Relaxed structures from a DFT study of ZnEt2 adsorbed on hydroxylated bixbyite In2O3(111), with 3.4 bridging OH per nm²

They can include metastable forms and reference structures, such as a clean host or a free molecule. Learned potentials proposed many of the starting structures, and made any amorphous part.

A slab (C4H22In48O78Zn), relaxed in r2SCAN+rVV10 with the first 49 atoms held:
153
Lattice="14.3236 0 0 -7.1618 12.4046 0 0 0 35" pbc="T T F"
H 4.276 0.312 5.001
H 11.913 3.546 5
H 5.291 8.563 5
H 0.086 6.326 5.257
H -1.729 9.163 5.256
H 1.632 9.319 5.257
O 4.125 0.157 5.938
O 12.12 3.493 5.937
O 5.232 8.755 5.94
O -0.043 6.332 6.211
O 1.694 9.202 6.211
O -1.659 9.272 6.21
O 3.449 5.996 6.622
O -3.696 6.417 6.621
O 0.241 12.394 6.621
O 8.838 3.029 6.812
O 5.363 3.233 6.812
O 7.277 6.14 6.812
O 10.528 0.131 6.859
O 2.008 3.218 6.858
O 8.942 9.053 6.859
In -1.904 5.331 7.169
In 3.492 8.091 7.17
In -1.595 11.385 7.169
In 3.666 1.933 7.328
In 7.031 1.986 7.265
In 10.812 2.209 7.328
In 9.084 5.096 7.264
In 5.364 5.319 7.264
In 7 8.26 7.328
In -0.003 8.269 7.389
In 1.7 5.216 7.525
In -3.497 8.32 7.525
In 1.79 11.269 7.525
In 0.347 2.245 7.673
In -5.394 10.978 7.673
In 5.04 11.583 7.672
O 1.87 0.644 7.817
O 12.826 1.298 7.816
O 6.782 10.46 7.818
O -0.257 4.351 8.133
O 3.517 10.007 8.134
O -3.268 10.448 8.133
O 5.279 0.783 8.196
O 11.002 4.181 8.196
O 5.197 7.437 8.195
O -1.653 7.294 8.305
O 1.667 7.327 8.305
O -0.021 10.185 8.306
O 7.309 2.26 9.321
O 5.469 4.964 9.336
O 8.73 5.242 9.338
O 10.543 1.834 9.512
O 3.486 2.357 9.521
O 7.465 8.216 9.557
O 1.949 4.892 9.686
O -3.908 8.272 9.718
O 1.952 11.64 9.684
O 0.289 2.019 9.833
O -5.555 11.132 9.848
O 5.253 11.648 9.839
In 12.534 1.345 10.144
In 2.058 0.876 10.156
In 5.41 1.295 10.204
In 10.492 4.031 10.191
In 5.582 7.081 10.207
In 6.878 10.194 10.15
In 0.004 4.138 10.299
In -3.565 10.334 10.329
In 3.562 10.337 10.307
In 8.748 1.191 10.444
In 7.177 4.149 10.362
In 3.828 4.231 10.459
In 1.789 6.932 10.453
In -2.065 7.391 10.474
In 0.252 10.483 10.459
In 8.918 7 10.554
O -0.306 6.252 10.77
O 1.882 9.031 10.774
O -1.604 9.509 10.816
O -1.935 3.379 10.925
O 5.184 9.047 10.935
O -3.271 12.39 10.938
O 6.874 0.053 11.103
O 10.824 5.903 11.141
O 3.781 6.437 11.126
O 5.612 3.059 11.373
O 8.887 3.31 11.362
O 7.046 6.069 11.393
O 12.63 0.926 12.285
O 1.64 1.018 12.276
O 7.146 10.521 12.29
O 9.121 0.829 12.449
O 0.297 3.935 12.44
O 3.344 4.095 12.461
O -3.873 10.19 12.503
O 3.589 10.665 12.485
O 9.133 7.478 12.657
O 1.493 6.98 12.759
O 0.353 10.211 12.802
In -0.321 6.005 12.945
O -1.916 7.574 12.854
In 2.084 9.096 12.959
In -1.761 9.677 13.029
In -1.669 2.996 13.075
In 5.318 9.421 13.093
In -3.69 12.371 13.106
In -0.01 0.042 13.198
In 7.31 0.01 13.304
In 3.497 6.068 13.32
In 10.675 6.123 13.309
In 1.901 2.947 13.441
In 8.943 2.892 13.43
In 5.233 3.173 13.447
In 8.671 9.404 13.403
In 10.82 0.166 13.468
In 7.274 6.282 13.473
O -1.934 4.959 13.74
O -1.795 11.675 13.711
O 3.751 8.151 13.787
O 7.034 2.108 13.889
O 8.911 4.971 13.855
O 5.465 5.244 13.9
O 3.667 1.869 14.037
O 10.886 2.254 14.027
O 6.866 8.301 13.975
O -5.499 11.586 14.322
O -0.001 1.979 14.376
O 5.454 11.471 14.393
O 2.126 4.82 14.665
O 1.91 11.899 14.692
H 0.278 8.048 14.783
H -0.146 1.97 15.328
Zn -2.993 8.117 15.334
O -4.741 9.107 15.328
H -5.373 11.394 15.258
H 5.515 11.351 15.346
H -1.1 10.161 15.378
H 2.279 4.797 15.614
H 10.885 5.302 15.589
H 1.845 12.069 15.636
C -0.083 8.282 15.791
H 8.964 8.543 15.806
C -1.335 9.16 15.752
C -3.519 6.287 16.05
H 8.628 6.388 16.169
H -0.269 7.317 16.273
H 0.752 8.755 16.32
H -2.66 6.283 16.741
C 9.495 6.375 16.835
H -1.667 9.377 16.781
H 9.358 5.51 17.492
H 9.445 7.266 17.469

A slab (C4H22In48O78Zn), relaxed in r2SCAN+rVV10 with the first 49 atoms held:
153
Lattice="14.3236 0 0 -7.1618 12.4046 0 0 0 35" pbc="T T F"
H 4.276 0.312 5.001
H 11.913 3.546 5
H 5.291 8.563 5
H 0.086 6.326 5.257
H -1.729 9.163 5.256
H 1.632 9.319 5.257
O 4.125 0.157 5.938
O 12.12 3.493 5.937
O 5.232 8.755 5.94
O -0.043 6.332 6.211
O 1.694 9.202 6.211
O -1.659 9.272 6.21
O 3.449 5.996 6.622
O -3.696 6.417 6.621
O 0.241 12.394 6.621
O 8.838 3.029 6.812
O 5.363 3.233 6.812
O 7.277 6.14 6.812
O 10.528 0.131 6.859
O 2.008 3.218 6.858
O 8.942 9.053 6.859
In -1.904 5.331 7.169
In 3.492 8.091 7.17
In -1.595 11.385 7.169
In 3.666 1.933 7.328
In 7.031 1.986 7.265
In 10.812 2.209 7.328
In 9.084 5.096 7.264
In 5.364 5.319 7.264
In 7 8.26 7.328
In -0.003 8.269 7.389
In 1.7 5.216 7.525
In -3.497 8.32 7.525
In 1.79 11.269 7.525
In 0.347 2.245 7.673
In -5.394 10.978 7.673
In 5.04 11.583 7.672
O 1.87 0.644 7.817
O 12.826 1.298 7.816
O 6.782 10.46 7.818
O -0.257 4.351 8.133
O 3.517 10.007 8.134
O -3.268 10.448 8.133
O 5.279 0.783 8.196
O 11.002 4.181 8.196
O 5.197 7.437 8.195
O -1.653 7.294 8.305
O 1.667 7.327 8.305
O -0.021 10.185 8.306
O 7.308 2.251 9.327
O 5.442 4.947 9.329
O 8.71 5.209 9.323
O 10.55 1.842 9.522
O 3.479 2.341 9.528
O 7.447 8.217 9.523
O 1.942 4.88 9.688
O -3.904 8.28 9.692
O 1.954 11.649 9.69
O 0.29 2.019 9.846
O 5.262 11.647 9.847
O -5.55 11.134 9.852
In 2.055 0.869 10.165
In 5.409 1.292 10.204
In 12.535 1.345 10.168
In 10.497 4.043 10.202
In 5.558 7.072 10.206
In 6.889 10.184 10.167
In 0 4.135 10.312
In -3.566 10.327 10.323
In 3.572 10.337 10.312
In 7.155 4.139 10.365
In 8.756 1.204 10.456
In 3.814 4.219 10.466
In 1.781 6.927 10.455
In 8.901 6.986 10.458
In -2.06 7.38 10.455
In 0.265 10.495 10.454
O -0.289 6.241 10.77
O 1.896 9.024 10.771
O -1.596 9.525 10.787
O -1.936 3.383 10.948
O 5.192 9.039 10.947
O -3.263 12.383 10.957
O 6.864 0.064 11.138
O 10.824 5.92 11.12
O 3.759 6.425 11.135
O 5.594 3.048 11.377
O 8.88 3.329 11.374
O 6.992 6.037 11.375
O 12.644 0.94 12.313
O 1.642 0.984 12.304
O 7.186 10.484 12.306
O 9.145 0.853 12.454
O 0.263 3.94 12.49
O 3.321 4.075 12.469
O 9.024 7.492 12.46
O -3.836 10.195 12.516
O 3.608 10.666 12.49
O 0.379 10.251 12.75
O 1.475 6.993 12.809
O -1.885 7.576 12.75
In -0.35 6.019 12.957
In 2.105 9.098 12.95
In -1.725 9.633 12.982
In -1.697 3.049 13.112
In 5.361 9.412 13.109
In -3.695 12.343 13.103
In 14.318 0 13.21
In 7.349 0.022 13.307
In 3.491 6.058 13.33
In 10.647 6.338 13.312
In 8.966 2.958 13.447
In 5.231 3.169 13.449
In 7.278 6.292 13.448
In 10.838 0.175 13.464
In 1.89 2.931 13.466
In 8.755 9.303 13.46
O -2.013 5.044 13.78
O 3.778 8.146 13.772
O -1.785 11.621 13.848
O 7.054 2.119 13.887
O 8.954 5.053 13.888
O 5.465 5.238 13.89
O 3.677 1.831 14.033
O 10.887 2.264 14.047
O 6.912 8.303 14.037
O 0.03 1.938 14.404
O -5.504 11.413 14.375
O 5.463 11.458 14.401
O 2.166 4.786 14.694
O -4.111 8.151 14.702
H -0.206 8.737 14.651
O 1.919 11.899 14.698
H -5.373 11.513 15.325
H -0.1 1.938 15.358
H 5.537 11.332 15.354
H 2.317 4.771 15.643
H -4.265 7.995 15.639
C -0.732 9.067 15.557
H 1.862 12.12 15.632
Zn -2.077 10.567 15.663
H -1.879 7.231 15.768
H 0.063 9.61 16.094
C -1.164 7.825 16.34
H -3.761 12.356 16.311
H -0.315 7.174 16.581
H -5.028 10.102 16.769
C -3.326 11.502 16.848
H -1.648 8.087 17.285
C -4.41 10.635 17.501
H -2.722 11.966 17.637
H -3.969 9.859 18.132
H -5.091 11.211 18.138

A slab (C4H22In48O78Zn), relaxed in r2SCAN+rVV10 with the first 49 atoms held:
153
Lattice="14.3236 0 0 -7.1618 12.4046 0 0 0 35" pbc="T T F"
H 4.276 0.312 5.001
H 11.913 3.546 5
H 5.291 8.563 5
H 0.086 6.326 5.257
H -1.729 9.163 5.256
H 1.632 9.319 5.257
O 4.125 0.157 5.938
O 12.12 3.493 5.937
O 5.232 8.755 5.94
O -0.043 6.332 6.211
O 1.694 9.202 6.211
O -1.659 9.272 6.21
O 3.449 5.996 6.622
O -3.696 6.417 6.621
O 0.241 12.394 6.621
O 8.838 3.029 6.812
O 5.363 3.233 6.812
O 7.277 6.14 6.812
O 10.528 0.131 6.859
O 2.008 3.218 6.858
O 8.942 9.053 6.859
In -1.904 5.331 7.169
In 3.492 8.091 7.17
In -1.595 11.385 7.169
In 3.666 1.933 7.328
In 7.031 1.986 7.265
In 10.812 2.209 7.328
In 9.084 5.096 7.264
In 5.364 5.319 7.264
In 7 8.26 7.328
In -0.003 8.269 7.389
In 1.7 5.216 7.525
In -3.497 8.32 7.525
In 1.79 11.269 7.525
In 0.347 2.245 7.673
In -5.394 10.978 7.673
In 5.04 11.583 7.672
O 1.87 0.644 7.817
O 12.826 1.298 7.816
O 6.782 10.46 7.818
O -0.257 4.351 8.133
O 3.517 10.007 8.134
O -3.268 10.448 8.133
O 5.279 0.783 8.196
O 11.002 4.181 8.196
O 5.197 7.437 8.195
O -1.653 7.294 8.305
O 1.667 7.327 8.305
O -0.021 10.185 8.306
O 7.329 2.247 9.331
O 5.457 4.941 9.328
O 8.729 5.189 9.339
O 10.544 1.832 9.546
O 3.473 2.363 9.521
O 7.459 8.203 9.519
O 1.944 4.896 9.693
O -3.906 8.272 9.687
O 1.954 11.649 9.707
O 0.292 2.024 9.843
O -5.555 11.143 9.835
O 5.255 11.64 9.845
In 6.89 10.18 10.148
In 2.055 0.875 10.156
In 5.383 1.328 10.18
In 12.54 1.337 10.164
In 10.503 4.033 10.21
In 5.582 7.064 10.202
In 0.001 4.144 10.309
In -3.583 10.335 10.304
In 3.559 10.315 10.329
In 7.168 4.12 10.371
In 8.767 1.186 10.519
In 3.817 4.241 10.468
In 1.793 6.941 10.469
In 8.912 6.976 10.464
In -2.057 7.388 10.455
In 0.259 10.486 10.452
O -0.296 6.249 10.774
O 1.864 9.03 10.822
O -1.616 9.53 10.764
O -1.929 3.379 10.944
O 5.205 9.031 10.933
O -3.268 12.396 10.945
O 6.847 0.093 11.058
O 10.848 5.916 11.133
O 3.786 6.437 11.138
O 5.594 3.054 11.387
O 8.895 3.263 11.399
O 7.011 6.017 11.378
O 12.656 0.932 12.302
O 1.645 0.999 12.294
O 7.23 10.471 12.266
O 0.267 3.946 12.483
O 3.32 4.096 12.471
O 9.041 7.465 12.468
O -3.887 10.193 12.466
O 3.595 10.634 12.477
O 9.056 0.75 12.622
O 0.3 10.339 12.738
O 1.523 6.967 12.76
O -1.84 7.624 12.803
In -1.798 9.691 12.948
In -0.324 6.029 12.955
In -1.689 3.049 13.104
In 2.008 9.123 13.053
In 5.393 9.423 13.076
In -3.727 12.355 13.102
In 7.112 0.089 13.178
In -7.14 12.393 13.185
In 3.505 6.087 13.331
In -3.655 6.335 13.329
In 10.903 0.131 13.473
In 8.957 2.934 13.482
In 1.884 2.954 13.473
In 5.193 3.205 13.455
In 7.295 6.285 13.452
In 8.763 9.287 13.45
O -1.99 5.053 13.774
O 3.824 8.187 13.842
O -1.867 11.624 13.793
O 7.005 2.137 13.891
O 8.962 5.03 13.891
O 5.464 5.262 13.898
O 3.655 1.855 14.04
O 10.893 2.247 14.013
O 6.932 8.298 14.025
O 5.602 11.396 14.322
O 0.029 1.945 14.391
O -5.465 11.411 14.383
H 0.349 8.344 14.608
O 2.167 4.817 14.695
O -4.078 8.134 14.679
O 2.821 11.443 15.075
H -0.112 1.939 15.344
H 5.596 11.245 15.276
H -5.408 11.534 15.336
C 1.038 8.756 15.358
H 2.309 4.801 15.646
H -4.158 8.026 15.631
Zn 3.065 9.344 15.601
H 0.021 10.671 15.579
H 2.678 11.93 15.893
H 1.272 7.865 15.959
C 0.272 9.796 16.18
H 6.182 9.587 16.377
H -0.668 9.395 16.578
H 0.855 10.153 17.033
C 4.212 9.117 17.186
C 5.534 9.886 17.208
H 5.37 10.972 17.159
H 4.424 8.045 17.264
H 3.628 9.371 18.078
H 6.109 9.716 18.127

A slab (C4H22In48O78Zn), relaxed in r2SCAN+rVV10 with the first 49 atoms held:
153
Lattice="14.3236 0 0 -7.1618 12.4046 0 0 0 35" pbc="T T F"
H 4.276 0.312 5.001
H 11.913 3.546 5
H 5.291 8.563 5
H 0.086 6.326 5.257
H -1.729 9.163 5.256
H 1.632 9.319 5.257
O 4.125 0.157 5.938
O 12.12 3.493 5.937
O 5.232 8.755 5.94
O -0.043 6.332 6.211
O 1.694 9.202 6.211
O -1.659 9.272 6.21
O 3.449 5.996 6.622
O -3.696 6.417 6.621
O 0.241 12.394 6.621
O 8.838 3.029 6.812
O 5.363 3.233 6.812
O 7.277 6.14 6.812
O 10.528 0.131 6.859
O 2.008 3.218 6.858
O 8.942 9.053 6.859
In -1.904 5.331 7.169
In 3.492 8.091 7.17
In -1.595 11.385 7.169
In 3.666 1.933 7.328
In 7.031 1.986 7.265
In 10.812 2.209 7.328
In 9.084 5.096 7.264
In 5.364 5.319 7.264
In 7 8.26 7.328
In -0.003 8.269 7.389
In 1.7 5.216 7.525
In -3.497 8.32 7.525
In 1.79 11.269 7.525
In 0.347 2.245 7.673
In -5.394 10.978 7.673
In 5.04 11.583 7.672
O 1.87 0.644 7.817
O 12.826 1.298 7.816
O 6.782 10.46 7.818
O -0.257 4.351 8.133
O 3.517 10.007 8.134
O -3.268 10.448 8.133
O 5.279 0.783 8.196
O 11.002 4.181 8.196
O 5.197 7.437 8.195
O -1.653 7.294 8.305
O 1.667 7.327 8.305
O -0.021 10.185 8.306
O 7.308 2.25 9.327
O 5.442 4.947 9.329
O 8.711 5.21 9.324
O 10.55 1.842 9.523
O 3.479 2.342 9.527
O 7.447 8.217 9.524
O 1.942 4.881 9.689
O -3.904 8.279 9.692
O 1.954 11.649 9.69
O 0.289 2.019 9.846
O 5.262 11.647 9.848
O -5.551 11.134 9.851
In 2.054 0.87 10.164
In 5.409 1.291 10.204
In 12.535 1.345 10.168
In 10.498 4.044 10.203
In 5.558 7.073 10.206
In 6.889 10.185 10.168
In 0 4.136 10.312
In -3.567 10.326 10.321
In 3.572 10.337 10.312
In 7.156 4.139 10.365
In 8.756 1.204 10.456
In 3.814 4.22 10.466
In 1.781 6.927 10.455
In 8.9 6.986 10.459
In -2.06 7.38 10.456
In 0.265 10.495 10.454
O -0.289 6.242 10.772
O 1.895 9.025 10.771
O -1.597 9.525 10.785
O -1.936 3.383 10.948
O 5.192 9.04 10.947
O -3.264 12.383 10.955
O 6.864 0.062 11.138
O 10.826 5.92 11.122
O 3.759 6.426 11.135
O 5.594 3.048 11.377
O 8.881 3.329 11.375
O 6.992 6.037 11.375
O 12.645 0.94 12.314
O 1.641 0.985 12.304
O 7.185 10.485 12.308
O 9.144 0.852 12.454
O 0.263 3.941 12.49
O 3.321 4.075 12.469
O 9.024 7.493 12.462
O -3.839 10.194 12.512
O 3.607 10.666 12.49
O 1.476 6.993 12.81
O -1.883 7.579 12.757
O 0.376 10.248 12.754
In -0.35 6.02 12.96
In 2.104 9.099 12.951
In -1.73 9.636 12.979
In -1.697 3.05 13.113
In 5.36 9.412 13.109
In -3.698 12.343 13.099
In 14.318 0 13.213
In 7.347 0.02 13.308
In 3.491 6.059 13.33
In 10.647 6.339 13.314
In 8.965 2.958 13.448
In 5.231 3.169 13.448
In 7.278 6.292 13.448
In 10.839 0.175 13.464
In 1.889 2.932 13.466
In 8.754 9.304 13.463
O -2.013 5.045 13.781
O 3.778 8.146 13.773
O -1.789 11.621 13.84
O 7.053 2.118 13.888
O 8.954 5.053 13.888
O 5.465 5.238 13.89
O 3.677 1.831 14.032
O 10.887 2.264 14.047
O 6.91 8.303 14.036
O 0.031 1.938 14.404
O -5.503 11.41 14.378
O 5.462 11.459 14.402
O 2.166 4.786 14.694
O -4.113 8.153 14.699
H -0.222 8.794 14.702
O 1.919 11.898 14.696
H -5.343 11.527 15.324
H -0.097 1.938 15.359
H 5.534 11.334 15.354
H 2.316 4.772 15.643
H -4.249 8.009 15.641
C -0.763 9.102 15.606
H 1.862 12.105 15.634
Zn -2.12 10.586 15.671
H -1.889 7.249 15.772
H 3.454 0.072 16.222
H 0.02 9.643 16.164
C -1.195 7.847 16.367
H -0.344 7.204 16.62
C -3.387 11.589 16.782
H -4.278 10.976 16.981
H -1.704 8.092 17.303
H 5.245 0.281 17.966
C -2.787 12.043 18.121
H 3.663 0.208 18.727
H -2.456 11.195 18.724

A slab (C4H22In48O78Zn), relaxed in r2SCAN+rVV10 with the first 49 atoms held:
153
Lattice="14.3236 0 0 -7.1618 12.4046 0 0 0 35" pbc="T T F"
H 4.276 0.312 5.001
H 11.913 3.546 5
H 5.291 8.563 5
H 0.086 6.326 5.257
H -1.729 9.163 5.256
H 1.632 9.319 5.257
O 4.125 0.157 5.938
O 12.12 3.493 5.937
O 5.232 8.755 5.94
O -0.043 6.332 6.211
O 1.694 9.202 6.211
O -1.659 9.272 6.21
O 3.449 5.996 6.622
O -3.696 6.417 6.621
O 0.241 12.394 6.621
O 8.838 3.029 6.812
O 5.363 3.233 6.812
O 7.277 6.14 6.812
O 10.528 0.131 6.859
O 2.008 3.218 6.858
O 8.942 9.053 6.859
In -1.904 5.331 7.169
In 3.492 8.091 7.17
In -1.595 11.385 7.169
In 3.666 1.933 7.328
In 7.031 1.986 7.265
In 10.812 2.209 7.328
In 9.084 5.096 7.264
In 5.364 5.319 7.264
In 7 8.26 7.328
In -0.003 8.269 7.389
In 1.7 5.216 7.525
In -3.497 8.32 7.525
In 1.79 11.269 7.525
In 0.347 2.245 7.673
In -5.394 10.978 7.673
In 5.04 11.583 7.672
O 1.87 0.644 7.817
O 12.826 1.298 7.816
O 6.782 10.46 7.818
O -0.257 4.351 8.133
O 3.517 10.007 8.134
O -3.268 10.448 8.133
O 5.279 0.783 8.196
O 11.002 4.181 8.196
O 5.197 7.437 8.195
O -1.653 7.294 8.305
O 1.667 7.327 8.305
O -0.021 10.185 8.306
O 7.312 2.238 9.354
O 5.416 4.96 9.361
O 8.717 5.179 9.354
O 3.469 2.354 9.533
O 7.455 8.191 9.53
O 10.546 1.834 9.565
O 1.955 4.918 9.711
O -3.905 8.271 9.695
O 1.955 11.616 9.74
O -5.553 11.132 9.841
O 0.298 2.047 9.86
O 5.259 11.629 9.857
In 2.049 0.855 10.12
In 6.897 10.178 10.129
In 5.383 1.309 10.185
In 12.547 1.342 10.162
In 10.499 4.027 10.212
In 5.588 7.054 10.197
In 0.004 4.169 10.322
In -3.576 10.333 10.299
In 3.574 10.291 10.31
In 7.157 4.111 10.384
In 1.816 6.993 10.38
In -2.055 7.393 10.45
In 8.767 1.174 10.526
In 3.798 4.207 10.486
In 8.918 6.973 10.462
In 0.252 10.466 10.464
O -1.613 9.522 10.799
O -0.197 6.334 10.861
O -1.914 3.402 10.97
O 1.875 9.014 10.976
O 5.218 9 10.959
O -3.275 12.392 10.959
O 6.839 0.066 11.079
O 10.861 5.913 11.14
O 3.726 6.511 11.219
O 5.551 3.056 11.411
O 8.888 3.255 11.424
O 6.979 6 11.401
O 12.628 0.943 12.313
O 1.624 0.973 12.267
O 7.241 10.491 12.281
O 0.28 4.022 12.546
O 3.264 4.124 12.525
O 9.014 7.452 12.481
O -3.905 10.188 12.473
O 3.709 10.607 12.459
O 9.035 0.718 12.632
O -1.905 7.616 12.825
O 0.255 10.311 12.842
In -0.394 6.094 12.985
In -1.835 9.681 12.985
In -1.733 3.052 13.128
In 5.475 9.482 13.055
In -3.741 12.336 13.105
In 14.315 0.004 13.187
In 7.074 0.08 13.199
In 2.071 9.363 13.201
In 3.571 6.078 13.297
In 10.639 6.315 13.345
In 1.845 2.845 13.35
In 10.858 0.109 13.479
In 8.945 2.923 13.507
In 5.197 3.181 13.485
In 7.308 6.278 13.456
O 1.468 7.134 13.484
In 8.773 9.283 13.47
O -2.025 5.039 13.815
O -1.903 11.621 13.838
O 6.993 2.123 13.926
O 8.95 5.019 13.928
O 5.459 5.265 13.946
O 3.609 1.867 14.048
O 10.865 2.193 14.069
O 3.916 8.207 14.112
O 6.912 8.303 14.05
O 0.031 1.957 14.394
O -5.501 11.428 14.399
O 5.538 11.476 14.382
O -4.103 8.137 14.711
O 2.494 10.996 14.714
O 2.474 5.126 15.042
H 5.592 11.34 15.333
H -5.402 11.578 15.346
H -0.072 1.956 15.352
Zn 1.236 6.555 15.413
H 1.88 11.199 15.428
C 4.023 7.999 15.539
H -0.213 9.253 15.457
H 4.584 7.073 15.705
H -4.202 8.03 15.662
H 3.035 4.806 15.758
H 3.003 7.851 15.94
H 5.714 9.223 16.012
H 4.118 10.053 16.154
H -1.037 6.993 16.325
C 4.668 9.125 16.312
C -0.048 8.916 16.487
C -0.054 7.391 16.6
H 0.909 9.343 16.805
H -0.829 9.38 17.097
H 4.642 8.877 17.377
H 0.127 7.08 17.633

A slab (C4H22In48O78Zn), relaxed in r2SCAN+rVV10 with the first 49 atoms held:
153
Lattice="14.3236 0 0 -7.1618 12.4046 0 0 0 35" pbc="T T F"
H 4.276 0.312 5.001
H 11.913 3.546 5
H 5.291 8.563 5
H 0.086 6.326 5.257
H -1.729 9.163 5.256
H 1.632 9.319 5.257
O 4.125 0.157 5.938
O 12.12 3.493 5.937
O 5.232 8.755 5.94
O -0.043 6.332 6.211
O 1.694 9.202 6.211
O -1.659 9.272 6.21
O 3.449 5.996 6.622
O -3.696 6.417 6.621
O 0.241 12.394 6.621
O 8.838 3.029 6.812
O 5.363 3.233 6.812
O 7.277 6.14 6.812
O 10.528 0.131 6.859
O 2.008 3.218 6.858
O 8.942 9.053 6.859
In -1.904 5.331 7.169
In 3.492 8.091 7.17
In -1.595 11.385 7.169
In 3.666 1.933 7.328
In 7.031 1.986 7.265
In 10.812 2.209 7.328
In 9.084 5.096 7.264
In 5.364 5.319 7.264
In 7 8.26 7.328
In -0.003 8.269 7.389
In 1.7 5.216 7.525
In -3.497 8.32 7.525
In 1.79 11.269 7.525
In 0.347 2.245 7.673
In -5.394 10.978 7.673
In 5.04 11.583 7.672
O 1.87 0.644 7.817
O 12.826 1.298 7.816
O 6.782 10.46 7.818
O -0.257 4.351 8.133
O 3.517 10.007 8.134
O -3.268 10.448 8.133
O 5.279 0.783 8.196
O 11.002 4.181 8.196
O 5.197 7.437 8.195
O -1.653 7.294 8.305
O 1.667 7.327 8.305
O -0.021 10.185 8.306
O 7.32 2.223 9.343
O 5.436 4.947 9.334
O 8.728 5.215 9.338
O 10.549 1.853 9.55
O 3.484 2.328 9.54
O 7.44 8.207 9.542
O 1.948 4.885 9.696
O -3.902 8.28 9.711
O 1.959 11.646 9.717
O 0.282 2.018 9.87
O -5.556 11.135 9.868
O 5.259 11.642 9.883
In 6.895 10.183 10.142
In 2.054 0.865 10.169
In 5.425 1.274 10.214
In 12.531 1.343 10.159
In 10.504 4.064 10.204
In 5.553 7.055 10.196
In 0.009 4.146 10.3
In 7.157 4.121 10.33
In -3.57 10.334 10.319
In 3.556 10.317 10.287
In 1.781 6.933 10.426
In -2.051 7.391 10.449
In 8.775 1.197 10.495
In 3.816 4.197 10.454
In 8.903 6.998 10.47
In 0.257 10.492 10.456
O -0.283 6.261 10.814
O 1.874 9.021 10.812
O -1.594 9.521 10.821
O 5.182 9.032 10.926
O -1.93 3.389 10.962
O -3.254 12.381 10.972
O 6.914 0.062 11.189
O 10.827 5.946 11.171
O 3.747 6.436 11.16
O 5.614 3.045 11.398
O 8.883 3.344 11.384
O 6.986 6.006 11.365
O 1.626 0.952 12.337
O 12.563 0.959 12.395
O 7.182 10.43 12.363
O 0.306 3.963 12.493
O 3.337 4.036 12.468
O 8.946 7.484 12.517
O -3.881 10.188 12.52
O 3.578 10.599 12.514
O 9.185 0.939 12.556
O 1.503 6.991 12.886
O -1.874 7.603 12.881
O 0.379 10.216 12.9
In -0.352 6.036 12.987
In 2.095 9.051 12.981
In 5.359 9.434 13.021
In -1.761 9.681 12.997
In -1.61 3.061 13.071
In -3.668 12.336 13.125
In 7.143 12.391 13.236
In 3.423 5.997 13.297
In -3.663 6.344 13.345
In 7.306 0.006 13.371
In 8.852 2.966 13.433
In 7.325 6.215 13.399
In 10.822 0.082 13.493
In 1.892 2.9 13.481
In 5.2 3.171 13.467
In 8.767 9.305 13.51
O -2.012 4.999 13.801
O -1.796 11.609 13.819
O 7 2.117 13.93
O 8.987 5.02 13.94
O 3.881 8.097 13.904
O 5.438 5.314 13.97
O 3.66 1.828 14.074
O 6.729 8.181 14.157
O 10.88 2.311 14.283
O -0.006 1.947 14.426
O 5.435 11.449 14.443
O -5.555 11.37 14.458
O 2.166 4.746 14.725
O -4.183 8.101 14.75
O 1.941 12.056 14.784
Zn 5.267 7.432 15.303
H -0.11 1.977 15.385
H 5.52 11.301 15.392
H -5.459 11.492 15.409
H 1.913 11.447 15.528
H 2.434 4.688 15.648
C 11.066 2.609 15.688
H -4.28 7.982 15.7
H 11.586 3.57 15.768
H 11.715 1.832 16.114
H 9.151 3.508 16.1
H 9.184 1.733 16.279
C 9.75 2.654 16.433
H 4.985 4.722 16.751
C 4.955 6.871 17.144
H 6.531 5.36 17.252
H 3.881 6.943 17.347
C 5.454 5.45 17.418
H 9.925 2.782 17.504
H 5.439 7.579 17.826
H 5.256 5.133 18.448
